Relaxed point defects in CeUSb2 (R-3m)

Each is one defect in a periodic cell, named by the atoms that it adds and removes. Nearby atoms may have rearranged, and its site needn't be the most stable one. Unless it was free, the lattice is the bulk crystal's, which may come from another functional.

One Ce vacancy (Ce13Sb28U14, net moment 1.2 μB), relaxed in r2SCAN:
55
Lattice="8.9758 7.7733 0 2.2439 -11.6599 0 4.4879 -25.9109 -15.0659" pbc="T T T"
Sb 11.22 -24.615 -13.16
Sb 6.735 -32.39 -13.147
Sb 8.973 -28.501 -13.147
Sb 6.744 -24.617 -13.112
Sb 8.976 -20.725 -13.148
Sb 13.454 -20.741 -13.111
Sb 11.214 -16.83 -13.111
U 6.706 -27.199 -11.326
U 4.493 -23.346 -11.326
U 8.975 -23.319 -11.304
U 13.466 -23.322 -11.303
U 6.732 -19.432 -11.303
U 11.238 -19.417 -11.326
U 8.974 -15.545 -11.302
Sb 6.727 -22.03 -9.464
Sb 11.208 -22.022 -9.472
Sb 4.49 -18.133 -9.464
Sb 8.982 -18.142 -9.465
Sb 13.462 -18.14 -9.454
Sb 6.733 -14.265 -9.469
Sb 11.229 -14.243 -9.466
Ce 4.491 -20.727 -7.533
Ce 6.734 -16.844 -7.529
Ce 11.221 -16.841 -7.533
Ce 4.487 -12.957 -7.534
Ce 8.974 -12.953 -7.54
Ce 6.732 -9.069 -7.534
Ce 11.217 -9.07 -7.534
Sb 4.479 -15.555 -5.602
Sb 8.974 -15.533 -5.6
Sb 2.246 -11.657 -5.613
Sb 6.726 -11.655 -5.603
Sb 11.218 -11.665 -5.604
Sb 4.5 -7.775 -5.596
Sb 8.981 -7.768 -5.604
U 6.734 -14.252 -3.759
U 8.976 -10.366 -3.759
U 2.241 -6.475 -3.758
U 6.732 -6.479 -3.758
U 4.469 -10.381 -3.735
U 11.215 -6.452 -3.736
U 9.001 -2.598 -3.736
Sb 4.494 -12.968 -1.956
Sb 2.253 -9.058 -1.956
Sb 8.961 -5.181 -1.957
Sb 6.732 -9.073 -1.92
Sb 4.487 -5.183 -1.907
Sb 6.735 -1.296 -1.92
Sb 8.973 2.592 -1.92
Ce 4.466 -7.815 -0.001
Ce 6.778 -3.885 -0.001
Ce 2.219 -3.846 0
Ce 4.441 0 0
Ce 9 -0.041 0
Ce 6.755 3.928 0

One U vacancy (Ce14Sb28U13, net moment 3.8 μB), relaxed in r2SCAN:
55
Lattice="8.9758 7.7733 0 2.2439 -11.6599 0 4.4879 -25.9109 -15.0659" pbc="T T T"
Sb 6.731 -32.378 -13.145
Sb 8.963 -28.501 -13.14
Sb 6.722 -24.612 -13.144
Sb 11.22 -24.6 -13.143
Sb 8.975 -20.732 -13.144
Sb 13.461 -20.725 -13.149
Sb 11.22 -16.845 -13.14
U 6.73 -27.204 -11.295
U 4.484 -23.319 -11.299
U 8.975 -23.319 -11.296
U 13.467 -23.317 -11.292
U 6.732 -19.436 -11.296
U 11.223 -19.439 -11.299
U 8.976 -15.543 -11.296
Sb 6.728 -22.038 -9.458
Sb 11.229 -22.026 -9.455
Sb 4.488 -18.136 -9.458
Sb 8.99 -18.141 -9.464
Sb 13.467 -18.143 -9.457
Sb 11.22 -14.26 -9.456
Sb 6.733 -14.249 -9.457
Ce 4.49 -20.728 -7.513
Ce 11.247 -16.855 -7.481
Ce 6.744 -16.845 -7.522
Ce 4.466 -12.972 -7.484
Ce 8.978 -12.954 -7.526
Ce 6.724 -9.069 -7.526
Ce 11.219 -9.038 -7.475
Sb 4.533 -15.571 -5.613
Sb 8.986 -15.535 -5.596
Sb 6.732 -11.663 -5.599
Sb 2.252 -11.632 -5.614
Sb 11.214 -11.648 -5.591
Sb 4.485 -7.767 -5.575
Sb 8.931 -7.79 -5.617
U 6.69 -14.243 -3.763
U 4.459 -10.404 -3.767
U 8.991 -10.329 -3.764
U 6.779 -6.478 -3.767
U 2.226 -6.436 -3.77
U 9.001 -2.628 -3.767
Sb 6.727 -1.306 -1.955
Sb 4.526 -12.936 -1.921
Sb 2.246 -9.069 -1.942
Sb 6.726 -9.066 -1.945
Sb 4.48 -5.191 -1.946
Sb 8.936 -5.163 -1.923
Sb 8.972 2.544 -1.926
Ce 2.218 -3.873 -0.057
Ce 11.222 -3.912 -0.053
Ce 6.753 3.904 -0.057
Ce 4.485 -7.772 -0.006
Ce 6.728 -3.883 -0.004
Ce 4.493 0.003 -0.003
Ce 8.974 -0.004 -0.007

One Sb vacancy (Ce14Sb27U14, net moment 1.7 μB), relaxed in r2SCAN:
55
Lattice="8.9758 7.7733 0 2.2439 -11.6599 0 4.4879 -25.9109 -15.0659" pbc="T T T"
Sb 6.727 -32.39 -13.139
Sb 8.971 -28.498 -13.136
Sb 6.725 -24.624 -13.135
Sb 11.219 -24.617 -13.149
Sb 8.981 -20.726 -13.135
Sb 13.458 -20.717 -13.135
Sb 11.232 -16.842 -13.136
U 6.762 -27.234 -11.325
U 4.496 -23.276 -11.328
U 8.972 -23.341 -11.298
U 13.445 -23.305 -11.298
U 6.731 -19.435 -11.292
U 11.181 -19.443 -11.327
U 8.996 -15.541 -11.298
Sb 6.717 -22.05 -9.453
Sb 11.23 -22.003 -9.455
Sb 4.474 -18.116 -9.454
Sb 9 -18.139 -9.456
Sb 6.714 -14.25 -9.456
Sb 11.23 -14.267 -9.457
Ce 4.494 -20.739 -7.533
Ce 6.721 -16.846 -7.534
Ce 11.177 -16.808 -7.498
Ce 8.976 -12.957 -7.546
Ce 4.546 -12.938 -7.492
Ce 6.736 -9.062 -7.53
Ce 11.214 -9.134 -7.488
Sb 4.473 -15.552 -5.628
Sb 8.98 -15.552 -5.622
Sb 2.245 -11.678 -5.632
Sb 6.728 -11.67 -5.615
Sb 11.211 -11.664 -5.614
Sb 4.483 -7.779 -5.611
Sb 8.98 -7.767 -5.632
U 6.734 -14.253 -3.764
U 4.488 -10.36 -3.763
U 8.977 -10.357 -3.763
U 2.246 -6.483 -3.761
U 6.728 -6.478 -3.763
U 11.221 -6.475 -3.768
U 8.978 -2.598 -3.763
Sb 4.489 -12.949 -1.929
Sb 2.247 -9.065 -1.928
Sb 6.734 -9.064 -1.926
Sb 4.492 -5.174 -1.925
Sb 8.979 -5.18 -1.926
Sb 6.736 -1.292 -1.93
Sb 8.983 2.601 -1.926
Ce 2.243 -11.658 -0.008
Ce 4.483 -7.769 -0.004
Ce 2.245 -3.881 -0.004
Ce 6.731 -3.884 -0.008
Ce 4.491 0.001 -0.011
Ce 8.972 0.007 -0.011
Ce 6.73 3.884 -0.009
